Relaxed structures: Fm-3m ThO2(110) on R-3m SrCN2(01-12)

1 cell of ThO2(110) on 1 of SrCN2(01-12), with [1-10] along [2-1-10]; the film is strained by +0.0% and −1.0% in the plane and +0.5% along its normal. The learned potential PET-MAD placed the film on the substrate, for up to three pairs of terminations. DFT then relaxed up to 6 Å on each side of the interface, with the rest of the substrate held and the rest of the film rigid, and the same atoms of each slab alone.

The strained slab of Fm-3m ThO2(110) alone (20 O and 10 Th atoms), relaxed in r2SCAN+rVV10:
30
Lattice="3.9522 0 0 0 5.533 0 0 0 30.72" pbc="T T F"
O 0.007 1.1 6.498
O 0.007 3.717 6.498
Th 1.984 2.409 6.594
Th 0.007 5.175 8.331
O 1.983 1.041 8.415
O 1.983 3.777 8.414
O 0.007 1.026 10.401
Th 1.983 2.41 10.429
O 0.007 3.793 10.4
O 1.984 1.031 12.383
O 1.982 3.79 12.379
Th 0.007 5.177 12.381
O 0.006 1.024 14.365
Th 1.983 2.411 14.367
O 0.008 3.798 14.369
O 1.984 1.031 16.356
O 1.982 3.79 16.352
Th 0.007 5.177 16.354
O 0.006 1.024 18.338
Th 1.983 2.411 18.34
O 0.008 3.798 18.342
O 1.982 1.025 20.318
O 1.982 3.791 20.317
Th 0.009 5.176 20.3
O 0.008 1.002 22.301
O 0.009 3.81 22.302
Th 1.985 2.406 22.419
Th 0.013 5.171 24.107
O 1.983 0.944 24.205
O 1.983 3.862 24.208
